Relaxed structures from a DFT study of these cases:
- a 2-atom Rh cluster on fluorinated α-Al2O3(0001), with 15.3 bridging F per nm²
- a single Rh adatom on fluorinated α-Al2O3(0001), with 15.3 bridging F per nm²
- a 3-atom Rh cluster on fluorinated α-Al2O3(0001), with 15.3 bridging F per nm²
- a 4-atom Rh cluster on fluorinated α-Al2O3(0001), with 15.3 bridging F per nm²
- a 5-atom Rh cluster on fluorinated α-Al2O3(0001), with 15.3 bridging F per nm²
- a 6-atom Rh cluster on fluorinated α-Al2O3(0001), with 15.3 bridging F per nm²

They can include metastable forms and reference structures, such as a clean host or a free molecule. Learned potentials proposed many of the starting structures, and made any amorphous part.

A slab (Al42F42O42Rh2, net moment 4 μB), relaxed in r2SCAN+rVV10 with the first 28 atoms held:
128
Lattice="12.5758 0 0 -6.2879 10.891 0 0 0 24.8" pbc="T T F"
F 10.911 0.64 2
F 1.388 1.123 2
F 3.873 1.349 2
F 6.419 2.195 2
F 9.472 2.679 2
F -0.618 2.905 2
F 1.928 3.751 2
F 4.981 4.235 2
F 7.466 4.461 2
F -2.564 5.307 2
F 0.489 5.791 2
F 2.975 6.017 2
F 5.521 6.863 2
F -4.002 7.347 2
F -1.516 7.573 2
F 1.03 8.419 2
F 4.082 8.903 2
F 6.568 9.129 2
F -3.462 9.975 2
F -0.409 10.458 2
F 2.077 10.684 2
Al 5.39 1.037 2.824
Al 0.899 2.593 2.824
Al 8.984 4.149 2.824
Al 4.492 5.705 2.824
Al 0.001 7.261 2.824
Al -4.49 8.817 2.824
Al 3.594 10.373 2.824
Al 2.695 0.519 3.152
Al 10.781 2.075 3.152
Al 6.288 3.631 3.152
Al 1.797 5.186 3.153
Al -2.694 6.742 3.153
Al 5.391 8.298 3.152
Al 0.899 9.853 3.152
O 4.28 0.076 4.065
O 6.778 0.557 4.065
O 9.604 0.924 4.065
O -0.211 1.631 4.066
O 2.286 2.112 4.066
O 5.113 2.48 4.066
O 7.873 3.188 4.066
O 10.371 3.668 4.066
O 0.621 4.035 4.065
O 3.382 4.743 4.065
O 5.88 5.223 4.065
O 8.707 5.591 4.066
O -1.11 6.3 4.066
O 1.389 6.781 4.066
O 4.215 7.147 4.065
O 6.976 7.855 4.065
O -3.102 8.336 4.066
O -0.276 8.704 4.066
O 2.483 9.412 4.066
O 4.981 9.892 4.065
O -4.767 10.259 4.065
Al 0.002 -0.001 4.882
Al 8.085 1.555 4.875
Al 3.592 3.113 4.882
Al -0.897 4.668 4.882
Al 7.187 6.223 4.881
Al 2.697 7.779 4.883
Al -1.796 9.335 4.881
Al 5.387 1.04 5.423
Al 0.899 2.593 5.426
Al 8.984 4.15 5.426
Al 4.492 5.705 5.425
Al 0.002 7.26 5.427
Al -4.489 8.816 5.426
Al 3.595 10.371 5.425
O 8.36 0.115 6.24
O 11.187 0.483 6.242
O 1.11 0.961 6.244
O 3.869 1.669 6.241
O 6.696 2.039 6.241
O 9.198 2.515 6.244
O -0.621 3.224 6.242
O 2.205 3.594 6.241
O 4.705 4.073 6.241
O 7.464 4.779 6.241
O -2.285 5.149 6.242
O 0.214 5.628 6.241
O 2.97 6.335 6.239
O 5.803 6.705 6.238
O 8.302 7.184 6.241
O -1.517 7.894 6.243
O 1.309 8.263 6.245
O 3.806 8.739 6.24
O 6.567 9.449 6.237
O -3.182 9.818 6.242
O -0.685 10.299 6.24
Al 0.893 9.856 7.149
Al 2.695 0.519 7.164
Al 10.783 2.074 7.162
Al 6.286 3.634 7.163
Al 1.796 5.186 7.164
Al -2.692 6.742 7.164
Al 5.393 8.296 7.161
Al 8.08 1.563 7.466
Al 3.592 3.112 7.478
Al -0.898 4.667 7.478
Al 7.189 6.225 7.477
Al 2.701 7.772 7.482
Al -1.796 9.335 7.479
Al -6.286 10.89 7.48
F 7.067 0.401 8.318
F 9.588 1.24 8.323
F -0.489 1.468 8.31
F 2.564 1.956 8.31
F 5.108 2.798 8.31
F 7.598 3.025 8.311
F -1.929 3.509 8.309
F 0.617 4.352 8.31
F 3.107 4.581 8.31
F 6.158 5.07 8.31
F 8.703 5.908 8.31
F -1.383 6.136 8.311
F 1.662 6.626 8.307
F 4.22 7.449 8.296
F 6.711 7.697 8.304
F -2.822 8.18 8.312
F -0.275 9.027 8.307
F 2.218 9.261 8.304
F 5.257 9.732 8.297
F -4.77 10.576 8.309
F -2.279 10.806 8.309
Rh 3.033 10.281 10.713
Rh 4.06 8.704 11.863

A slab (Al42F42O42Rh2, net moment 4 μB), relaxed in r2SCAN+rVV10 with the first 28 atoms held:
128
Lattice="12.5758 0 0 -6.2879 10.891 0 0 0 24.8" pbc="T T F"
F 10.911 0.64 2
F 1.388 1.123 2
F 3.873 1.349 2
F 6.419 2.195 2
F 9.472 2.679 2
F -0.618 2.905 2
F 1.928 3.751 2
F 4.981 4.235 2
F 7.466 4.461 2
F -2.564 5.307 2
F 0.489 5.791 2
F 2.975 6.017 2
F 5.521 6.863 2
F -4.002 7.347 2
F -1.516 7.573 2
F 1.03 8.419 2
F 4.082 8.903 2
F 6.568 9.129 2
F -3.462 9.975 2
F -0.409 10.458 2
F 2.077 10.684 2
Al 5.39 1.037 2.824
Al 0.899 2.593 2.824
Al 8.984 4.149 2.824
Al 4.492 5.705 2.824
Al 0.001 7.261 2.824
Al -4.49 8.817 2.824
Al 3.594 10.373 2.824
Al 2.696 0.519 3.153
Al 10.78 2.075 3.152
Al 6.289 3.631 3.153
Al 1.797 5.186 3.152
Al -2.695 6.742 3.152
Al 5.391 8.298 3.152
Al 0.899 9.854 3.152
O 4.28 0.076 4.067
O 6.778 0.555 4.067
O 9.605 0.924 4.066
O -0.211 1.632 4.066
O 2.287 2.112 4.066
O 5.113 2.479 4.066
O 7.873 3.188 4.066
O 10.371 3.668 4.066
O 0.622 4.036 4.066
O 3.381 4.745 4.066
O 5.88 5.224 4.066
O 8.707 5.591 4.066
O -1.11 6.3 4.066
O 1.388 6.779 4.066
O 4.215 7.147 4.066
O 6.974 7.856 4.065
O -3.103 8.335 4.065
O -0.276 8.704 4.066
O 2.483 9.411 4.065
O 4.982 9.892 4.066
O -4.768 10.259 4.066
Al 0.001 0.001 4.883
Al 8.085 1.557 4.882
Al 3.594 3.112 4.883
Al -0.898 4.667 4.881
Al 7.187 6.224 4.882
Al 2.696 7.779 4.878
Al -1.796 9.335 4.879
Al 5.39 1.038 5.427
Al 0.899 2.592 5.425
Al 8.983 4.149 5.427
Al 4.493 5.705 5.427
Al 0 7.26 5.423
Al -4.492 8.818 5.425
Al 3.597 10.373 5.424
O 8.364 0.112 6.24
O 11.189 0.483 6.241
O 1.113 0.961 6.242
O 3.87 1.669 6.243
O 6.697 2.037 6.243
O 9.196 2.516 6.242
O -0.621 3.224 6.242
O 2.206 3.593 6.24
O 4.705 4.073 6.243
O 7.463 4.78 6.242
O -2.285 5.151 6.244
O 0.215 5.629 6.241
O 2.97 6.337 6.244
O 5.799 6.706 6.242
O 8.297 7.185 6.239
O -1.521 7.892 6.239
O 1.308 8.263 6.239
O 3.808 8.741 6.241
O 6.565 9.449 6.242
O -3.184 9.819 6.241
O -0.683 10.294 6.247
Al 2.695 0.522 7.166
Al 10.778 2.073 7.165
Al 6.288 3.63 7.166
Al 1.796 5.182 7.158
Al -2.7 6.744 7.156
Al 5.394 8.298 7.166
Al 0.904 9.857 7.153
Al 0.001 0.001 7.479
Al 8.084 1.556 7.48
Al 3.594 3.114 7.481
Al -0.897 4.662 7.478
Al 7.188 6.222 7.48
Al 2.703 7.783 7.471
Al -1.804 9.338 7.474
F 7.053 0.393 8.306
F 9.599 1.238 8.309
F -0.485 1.471 8.309
F 2.562 1.96 8.31
F 5.108 2.799 8.312
F 7.598 3.023 8.312
F -1.93 3.513 8.307
F 0.619 4.354 8.306
F 3.105 4.588 8.307
F 6.158 5.069 8.311
F 8.707 5.907 8.304
F -1.371 6.147 8.306
F 1.657 6.636 8.309
F 4.21 7.464 8.309
F 6.704 7.693 8.31
F -2.829 8.18 8.304
F -0.281 9.004 8.313
F 2.205 9.244 8.311
F 5.258 9.736 8.309
F -4.772 10.578 8.31
F -2.279 10.805 8.309
Rh -0.05 7.301 10.466
Rh -0.532 6.751 12.545

A slab (Al42F42O42Rh2, net moment 4 μB), relaxed in r2SCAN+rVV10 with the first 28 atoms held:
128
Lattice="12.5758 0 0 -6.2879 10.891 0 0 0 24.8" pbc="T T F"
F 10.911 0.64 2
F 1.388 1.123 2
F 3.873 1.349 2
F 6.419 2.195 2
F 9.472 2.679 2
F -0.618 2.905 2
F 1.928 3.751 2
F 4.981 4.235 2
F 7.466 4.461 2
F -2.564 5.307 2
F 0.489 5.791 2
F 2.975 6.017 2
F 5.521 6.863 2
F -4.002 7.347 2
F -1.516 7.573 2
F 1.03 8.419 2
F 4.082 8.903 2
F 6.568 9.129 2
F -3.462 9.975 2
F -0.409 10.458 2
F 2.077 10.684 2
Al 5.39 1.037 2.824
Al 0.899 2.593 2.824
Al 8.984 4.149 2.824
Al 4.492 5.705 2.824
Al 0.001 7.261 2.824
Al -4.49 8.817 2.824
Al 3.594 10.373 2.824
Al 2.696 0.519 3.151
Al 10.78 2.075 3.151
Al 6.289 3.63 3.151
Al 1.797 5.186 3.152
Al -2.694 6.742 3.151
Al 5.39 8.298 3.151
Al 0.9 9.854 3.152
O 4.28 0.076 4.065
O 6.778 0.557 4.065
O 9.604 0.924 4.065
O -0.211 1.632 4.065
O 2.287 2.112 4.066
O 5.113 2.48 4.065
O 7.873 3.188 4.065
O 10.372 3.668 4.064
O 0.622 4.035 4.065
O 3.382 4.744 4.065
O 5.88 5.225 4.065
O 8.706 5.591 4.065
O -1.11 6.3 4.066
O 1.389 6.78 4.065
O 4.215 7.147 4.066
O 6.975 7.855 4.065
O -3.103 8.336 4.065
O -0.277 8.703 4.066
O 2.484 9.411 4.065
O 4.982 9.892 4.064
O -4.768 10.259 4.065
Al 0 0 4.88
Al 8.085 1.556 4.883
Al 3.594 3.112 4.883
Al -0.897 4.667 4.882
Al 7.187 6.223 4.88
Al 2.695 7.779 4.882
Al -1.795 9.336 4.879
Al 5.392 1.038 5.424
Al 0.899 2.594 5.426
Al 8.983 4.147 5.424
Al 4.492 5.704 5.426
Al 0.001 7.26 5.426
Al -4.491 8.817 5.422
Al 3.592 10.373 5.424
O 8.361 0.113 6.241
O 11.188 0.483 6.24
O 1.112 0.959 6.244
O 3.871 1.669 6.239
O 6.698 2.038 6.241
O 9.197 2.517 6.241
O -0.621 3.225 6.242
O 2.206 3.593 6.242
O 4.705 4.073 6.242
O 7.463 4.78 6.241
O -2.286 5.149 6.239
O 0.214 5.629 6.241
O 2.973 6.336 6.242
O 5.801 6.707 6.245
O 8.299 7.185 6.24
O -1.521 7.893 6.243
O 1.308 8.261 6.242
O 3.806 8.741 6.239
O 6.565 9.448 6.24
O -3.184 9.817 6.24
O -0.683 10.296 6.24
Al 2.7 0.521 7.155
Al 10.779 2.077 7.165
Al 6.287 3.628 7.165
Al 1.797 5.186 7.165
Al -2.694 6.737 7.155
Al 5.386 8.3 7.156
Al 0.902 9.854 7.165
Al 12.569 0.003 7.474
Al 8.085 1.556 7.478
Al 3.592 3.111 7.479
Al -0.897 4.669 7.479
Al 7.188 6.216 7.474
Al 2.697 7.778 7.479
Al -1.79 9.339 7.473
F 7.055 0.4 8.308
F 9.601 1.242 8.308
F -0.483 1.471 8.308
F 2.56 1.95 8.305
F 5.108 2.796 8.309
F 7.599 3.026 8.308
F -1.929 3.515 8.309
F 0.617 4.355 8.31
F 3.107 4.58 8.31
F 6.156 5.069 8.309
F 8.704 5.913 8.307
F -1.386 6.144 8.304
F 1.667 6.624 8.31
F 4.218 7.465 8.305
F 6.717 7.702 8.308
F -2.841 8.189 8.306
F -0.281 9.019 8.308
F 2.212 9.249 8.309
F 5.261 9.733 8.307
F -4.772 10.558 8.306
F -2.286 10.802 8.308
Rh -4.466 8.844 10.468
Rh -4.559 8.818 12.661

A slab (Al42F42O42Rh2, net moment 4 μB), relaxed in PBEsol with the first 28 atoms held:
128
Lattice="12.5758 0 0 -6.2879 10.891 0 0 0 24.8" pbc="T T F"
F 10.911 0.64 2
F 1.388 1.123 2
F 3.873 1.349 2
F 6.419 2.195 2
F 9.472 2.679 2
F -0.618 2.905 2
F 1.928 3.751 2
F 4.981 4.235 2
F 7.466 4.461 2
F -2.564 5.307 2
F 0.489 5.791 2
F 2.975 6.017 2
F 5.521 6.863 2
F -4.002 7.347 2
F -1.516 7.573 2
F 1.03 8.419 2
F 4.082 8.903 2
F 6.568 9.129 2
F -3.462 9.975 2
F -0.409 10.458 2
F 2.077 10.684 2
Al 5.39 1.037 2.824
Al 0.899 2.593 2.824
Al 8.984 4.149 2.824
Al 4.492 5.705 2.824
Al 0.001 7.261 2.824
Al -4.49 8.817 2.824
Al 3.594 10.373 2.824
Al 2.695 0.519 3.168
Al 10.78 2.075 3.168
Al 6.289 3.631 3.167
Al 1.797 5.187 3.168
Al -2.694 6.742 3.168
Al 5.391 8.298 3.168
Al 0.899 9.854 3.168
O 4.281 0.077 4.08
O 6.777 0.556 4.079
O 9.605 0.923 4.079
O -0.211 1.633 4.079
O 2.285 2.112 4.079
O 5.114 2.478 4.079
O 7.874 3.189 4.079
O 10.37 3.668 4.079
O 0.622 4.034 4.079
O 3.382 4.745 4.078
O 5.879 5.224 4.079
O 8.707 5.59 4.079
O -1.109 6.301 4.079
O 1.387 6.78 4.08
O 4.216 7.146 4.08
O 6.976 7.856 4.079
O -3.104 8.336 4.079
O -0.276 8.702 4.08
O 2.484 9.413 4.081
O 4.98 9.892 4.08
O -4.767 10.258 4.079
Al 0.001 0 4.905
Al 8.085 1.556 4.9
Al 3.593 3.112 4.903
Al -0.897 4.668 4.904
Al 7.187 6.223 4.903
Al 2.696 7.779 4.907
Al -1.796 9.335 4.904
Al 5.389 1.038 5.439
Al 0.899 2.593 5.44
Al 8.984 4.149 5.439
Al 4.492 5.706 5.44
Al 0.001 7.261 5.44
Al -4.491 8.817 5.44
Al 3.594 10.372 5.44
O 8.359 0.114 6.266
O 11.188 0.484 6.266
O 1.112 0.96 6.265
O 3.868 1.669 6.264
O 6.698 2.039 6.264
O 9.198 2.515 6.265
O -0.623 3.225 6.264
O 2.207 3.596 6.263
O 4.706 4.072 6.263
O 7.462 4.78 6.263
O -2.284 5.151 6.264
O 0.214 5.627 6.263
O 2.969 6.337 6.263
O 5.802 6.707 6.264
O 8.3 7.183 6.264
O -1.52 7.893 6.265
O 1.308 8.264 6.267
O 3.807 8.739 6.267
O 6.564 9.448 6.264
O -3.182 9.819 6.263
O -0.683 10.296 6.266
Al 2.696 0.519 7.191
Al 10.781 2.075 7.191
Al 6.287 3.632 7.189
Al 1.797 5.187 7.19
Al -2.694 6.742 7.191
Al 5.392 8.297 7.194
Al 0.898 9.854 7.189
Al 0 -0.001 7.509
Al 8.084 1.558 7.5
Al 3.593 3.112 7.506
Al -0.897 4.668 7.507
Al 7.188 6.223 7.506
Al 2.697 7.779 7.513
Al -1.796 9.335 7.509
F 2.561 1.957 8.35
F 5.11 2.796 8.349
F 7.599 3.028 8.349
F -1.93 3.513 8.35
F 0.62 4.35 8.348
F 3.109 4.583 8.349
F 8.704 5.906 8.349
F -1.382 6.139 8.35
F 1.66 6.623 8.347
F 4.217 7.45 8.344
F 5.258 9.732 8.349
F -4.769 10.575 8.349
F 7.06 0.402 8.358
F 9.596 1.245 8.358
F -0.487 1.471 8.353
F 6.155 5.068 8.35
F 6.705 7.692 8.354
F -2.828 8.179 8.35
F -0.279 9.025 8.356
F 2.212 9.255 8.353
F -2.281 10.808 8.35
Rh 3.116 10.053 11.365
Rh 4.266 8.329 12.043

A slab (Al42F42O42Rh2, net moment 4 μB), relaxed in rev-vdW-DF2 with the first 28 atoms held:
128
Lattice="12.5758 0 0 -6.2879 10.891 0 0 0 24.8" pbc="T T F"
F 10.911 0.64 2
F 1.388 1.123 2
F 3.873 1.349 2
F 6.419 2.195 2
F 9.472 2.679 2
F -0.618 2.905 2
F 1.928 3.751 2
F 4.981 4.235 2
F 7.466 4.461 2
F -2.564 5.307 2
F 0.489 5.791 2
F 2.975 6.017 2
F 5.521 6.863 2
F -4.002 7.347 2
F -1.516 7.573 2
F 1.03 8.419 2
F 4.082 8.903 2
F 6.568 9.129 2
F -3.462 9.975 2
F -0.409 10.458 2
F 2.077 10.684 2
Al 5.39 1.037 2.824
Al 0.899 2.593 2.824
Al 8.984 4.149 2.824
Al 4.492 5.705 2.824
Al 0.001 7.261 2.824
Al -4.49 8.817 2.824
Al 3.594 10.373 2.824
Al 2.695 0.519 3.177
Al 10.781 2.075 3.176
Al 6.288 3.631 3.176
Al 1.797 5.186 3.176
Al -2.694 6.742 3.176
Al 5.39 8.298 3.176
Al 0.899 9.854 3.176
O 4.28 0.077 4.091
O 6.778 0.556 4.089
O 9.606 0.925 4.09
O -0.212 1.632 4.091
O 2.287 2.111 4.091
O 5.114 2.48 4.09
O 7.872 3.188 4.09
O 10.371 3.667 4.091
O 0.622 4.036 4.09
O 3.381 4.745 4.09
O 5.88 5.223 4.09
O 8.707 5.591 4.09
O -1.111 6.3 4.09
O 1.388 6.779 4.09
O 4.216 7.148 4.09
O 6.974 7.856 4.089
O -3.103 8.335 4.09
O -0.276 8.704 4.091
O 2.483 9.412 4.09
O 4.981 9.891 4.091
O -4.767 10.26 4.09
Al 8.086 1.556 4.913
Al 3.593 3.113 4.918
Al -0.897 4.669 4.919
Al 7.187 6.224 4.918
Al 2.696 7.78 4.919
Al -1.797 9.335 4.918
Al -6.287 10.89 4.919
Al 5.389 1.038 5.456
Al 0.899 2.593 5.458
Al 8.984 4.15 5.457
Al 4.492 5.706 5.457
Al 0.001 7.26 5.457
Al -4.49 8.817 5.457
Al 3.594 10.372 5.457
O 8.358 0.115 6.283
O 11.186 0.485 6.288
O 1.114 0.96 6.287
O 3.868 1.668 6.286
O 6.696 2.042 6.286
O 9.198 2.516 6.287
O -0.623 3.223 6.287
O 2.206 3.597 6.287
O 4.708 4.072 6.286
O 7.462 4.78 6.288
O -2.285 5.152 6.287
O 0.216 5.627 6.286
O 2.969 6.335 6.286
O 5.801 6.709 6.283
O 8.301 7.184 6.287
O -1.522 7.891 6.286
O 1.307 8.263 6.285
O 3.809 8.738 6.284
O 6.564 9.447 6.284
O -3.183 9.82 6.286
O -0.682 10.297 6.287
Al 2.696 0.518 7.217
Al 10.781 2.075 7.215
Al 6.287 3.633 7.216
Al 1.797 5.187 7.217
Al -2.694 6.742 7.216
Al 5.391 8.298 7.216
Al 0.898 9.853 7.208
Al 0.002 0 7.54
Al 8.081 1.56 7.526
Al 3.593 3.112 7.537
Al -0.898 4.667 7.537
Al 7.187 6.225 7.537
Al 2.698 7.777 7.54
Al -1.795 9.334 7.538
F 7.047 0.408 8.383
F 9.595 1.229 8.386
F -0.478 1.479 8.381
F 2.551 1.961 8.381
F 5.112 2.784 8.38
F 7.609 3.035 8.38
F -1.943 3.516 8.38
F 0.62 4.339 8.381
F 3.12 4.591 8.38
F 6.143 5.074 8.38
F 8.705 5.896 8.381
F -1.373 6.146 8.38
F 1.654 6.627 8.382
F 4.218 7.446 8.376
F 6.71 7.702 8.381
F -2.838 8.184 8.381
F -0.274 9.006 8.375
F 2.223 9.267 8.368
F 5.246 9.738 8.374
F -4.768 10.563 8.381
F -2.269 10.814 8.38
Rh 3.198 10.367 11.206
Rh 3.986 8.563 12.196

A slab (Al42F42O42Rh2, net moment 4 μB), relaxed in PBEsol with the first 28 atoms held:
128
Lattice="12.5758 0 0 -6.2879 10.891 0 0 0 24.8" pbc="T T F"
F 10.911 0.64 2
F 1.388 1.123 2
F 3.873 1.349 2
F 6.419 2.195 2
F 9.472 2.679 2
F -0.618 2.905 2
F 1.928 3.751 2
F 4.981 4.235 2
F 7.466 4.461 2
F -2.564 5.307 2
F 0.489 5.791 2
F 2.975 6.017 2
F 5.521 6.863 2
F -4.002 7.347 2
F -1.516 7.573 2
F 1.03 8.419 2
F 4.082 8.903 2
F 6.568 9.129 2
F -3.462 9.975 2
F -0.409 10.458 2
F 2.077 10.684 2
Al 5.39 1.037 2.824
Al 0.899 2.593 2.824
Al 8.984 4.149 2.824
Al 4.492 5.705 2.824
Al 0.001 7.261 2.824
Al -4.49 8.817 2.824
Al 3.594 10.373 2.824
Al 2.695 0.519 3.168
Al 10.78 2.075 3.168
Al 6.289 3.631 3.168
Al 1.797 5.186 3.168
Al -2.694 6.742 3.168
Al 5.391 8.298 3.167
Al 0.899 9.854 3.167
O 4.281 0.077 4.08
O 6.777 0.555 4.08
O 9.605 0.923 4.079
O -0.211 1.633 4.079
O 2.286 2.112 4.079
O 5.114 2.478 4.079
O 7.873 3.189 4.079
O 10.37 3.668 4.08
O 0.622 4.035 4.079
O 3.382 4.745 4.08
O 5.878 5.224 4.079
O 8.707 5.59 4.079
O -1.109 6.301 4.08
O 1.387 6.78 4.079
O 4.216 7.146 4.079
O 6.975 7.857 4.079
O -3.104 8.335 4.079
O -0.275 8.703 4.08
O 2.484 9.412 4.079
O 4.981 9.892 4.079
O -4.767 10.258 4.079
Al 0.001 0 4.905
Al 8.085 1.557 4.904
Al 3.594 3.112 4.905
Al -0.898 4.667 4.905
Al 7.187 6.223 4.905
Al 2.696 7.78 4.901
Al -1.797 9.335 4.902
Al 5.39 1.038 5.44
Al 0.898 2.593 5.439
Al 8.983 4.149 5.44
Al 4.493 5.705 5.44
Al 0 7.26 5.438
Al -4.492 8.817 5.439
Al 3.596 10.374 5.438
O 8.362 0.113 6.263
O 11.19 0.484 6.264
O 1.113 0.96 6.264
O 3.869 1.669 6.264
O 6.699 2.038 6.264
O 9.197 2.515 6.264
O -0.622 3.226 6.265
O 2.207 3.595 6.263
O 4.706 4.071 6.264
O 7.461 4.78 6.263
O -2.284 5.151 6.265
O 0.215 5.629 6.265
O 2.969 6.337 6.266
O 5.8 6.707 6.264
O 8.299 7.183 6.263
O -1.52 7.893 6.266
O 1.308 8.263 6.265
O 3.809 8.739 6.264
O 6.564 9.449 6.264
O -3.183 9.819 6.263
O -0.684 10.293 6.269
Al 2.695 0.521 7.192
Al 10.78 2.075 7.192
Al 6.288 3.631 7.192
Al 1.796 5.183 7.187
Al -2.696 6.742 7.19
Al 5.393 8.298 7.193
Al 0.902 9.857 7.183
Al 0.001 0.001 7.509
Al 8.085 1.557 7.509
Al 3.594 3.113 7.509
Al -0.898 4.667 7.51
Al 7.187 6.223 7.508
Al 2.702 7.781 7.501
Al -1.802 9.336 7.505
F 7.053 0.396 8.347
F 9.601 1.238 8.349
F -0.484 1.472 8.349
F 2.561 1.958 8.349
F 5.11 2.796 8.35
F -1.933 3.511 8.348
F 0.621 4.354 8.349
F 3.109 4.588 8.346
F 6.154 5.068 8.349
F 8.705 5.904 8.346
F -1.378 6.144 8.35
F 4.213 7.464 8.35
F 6.703 7.695 8.349
F -2.83 8.18 8.349
F 5.256 9.736 8.349
F -4.77 10.576 8.349
F -2.279 10.808 8.348
F 7.599 3.027 8.35
F 1.659 6.632 8.353
F -0.28 9.01 8.358
F 2.206 9.247 8.353
Rh 0.223 7.533 10.84
Rh -0.03 7.07 12.956

A slab (Al42F42O42Rh2, net moment 4 μB), relaxed in rev-vdW-DF2 with the first 28 atoms held:
128
Lattice="12.5758 0 0 -6.2879 10.891 0 0 0 24.8" pbc="T T F"
F 10.911 0.64 2
F 1.388 1.123 2
F 3.873 1.349 2
F 6.419 2.195 2
F 9.472 2.679 2
F -0.618 2.905 2
F 1.928 3.751 2
F 4.981 4.235 2
F 7.466 4.461 2
F -2.564 5.307 2
F 0.489 5.791 2
F 2.975 6.017 2
F 5.521 6.863 2
F -4.002 7.347 2
F -1.516 7.573 2
F 1.03 8.419 2
F 4.082 8.903 2
F 6.568 9.129 2
F -3.462 9.975 2
F -0.409 10.458 2
F 2.077 10.684 2
Al 5.39 1.037 2.824
Al 0.899 2.593 2.824
Al 8.984 4.149 2.824
Al 4.492 5.705 2.824
Al 0.001 7.261 2.824
Al -4.49 8.817 2.824
Al 3.594 10.373 2.824
Al 2.695 0.519 3.177
Al 10.78 2.075 3.177
Al 6.289 3.63 3.177
Al 1.797 5.186 3.176
Al -2.694 6.742 3.176
Al 5.391 8.298 3.176
Al 0.899 9.854 3.176
O 4.28 0.076 4.09
O 6.778 0.555 4.091
O 9.605 0.924 4.09
O -0.212 1.632 4.09
O 2.287 2.112 4.09
O 5.114 2.48 4.09
O 7.872 3.188 4.09
O 10.371 3.667 4.09
O 0.622 4.036 4.09
O 3.381 4.745 4.09
O 5.88 5.223 4.09
O 8.707 5.592 4.09
O -1.11 6.3 4.09
O 1.389 6.779 4.09
O 4.216 7.148 4.09
O 6.974 7.856 4.09
O -3.103 8.335 4.089
O -0.275 8.704 4.09
O 2.483 9.412 4.09
O 4.982 9.891 4.09
O -4.767 10.259 4.09
Al 0.001 0 4.919
Al 8.085 1.556 4.918
Al 3.594 3.112 4.919
Al -0.898 4.668 4.918
Al 7.187 6.224 4.919
Al 2.696 7.779 4.915
Al -1.796 9.335 4.916
Al 5.39 1.038 5.458
Al 0.899 2.593 5.457
Al 8.983 4.149 5.458
Al 4.493 5.705 5.458
Al 0.001 7.26 5.456
Al -4.492 8.817 5.457
Al 3.596 10.373 5.456
O 8.361 0.112 6.284
O 11.189 0.485 6.285
O 1.114 0.96 6.285
O 3.868 1.668 6.286
O 6.698 2.04 6.286
O 9.198 2.515 6.285
O -0.623 3.224 6.286
O 2.206 3.596 6.284
O 4.708 4.071 6.286
O 7.461 4.779 6.286
O -2.284 5.153 6.286
O 0.216 5.628 6.286
O 2.968 6.336 6.287
O 5.8 6.708 6.286
O 8.3 7.183 6.284
O -1.522 7.892 6.285
O 1.307 8.264 6.286
O 3.809 8.739 6.285
O 6.563 9.447 6.285
O -3.184 9.821 6.284
O -0.682 10.293 6.288
Al 2.695 0.521 7.217
Al 10.779 2.074 7.217
Al 6.289 3.631 7.217
Al 1.797 5.184 7.212
Al -2.697 6.743 7.212
Al 5.393 8.298 7.217
Al 0.903 9.856 7.208
Al 0.001 0.001 7.539
Al 8.085 1.556 7.539
Al 3.594 3.113 7.539
Al -0.897 4.664 7.538
Al 7.188 6.223 7.54
Al 2.701 7.781 7.533
Al -1.802 9.337 7.534
F 7.04 0.401 8.376
F 9.603 1.225 8.378
F -0.474 1.48 8.378
F 2.549 1.963 8.379
F 5.112 2.783 8.379
F 7.61 3.035 8.379
F -1.944 3.516 8.377
F 0.623 4.341 8.378
F 3.12 4.596 8.375
F 6.143 5.073 8.379
F 8.709 5.894 8.376
F -1.366 6.153 8.374
F 1.646 6.636 8.382
F 4.216 7.45 8.377
F 6.715 7.704 8.378
F -2.841 8.185 8.377
F -0.279 8.998 8.383
F 2.217 9.256 8.38
F 5.245 9.74 8.378
F -4.768 10.563 8.378
F -2.269 10.816 8.378
Rh -0.038 7.37 10.868
Rh -0.48 6.84 12.96
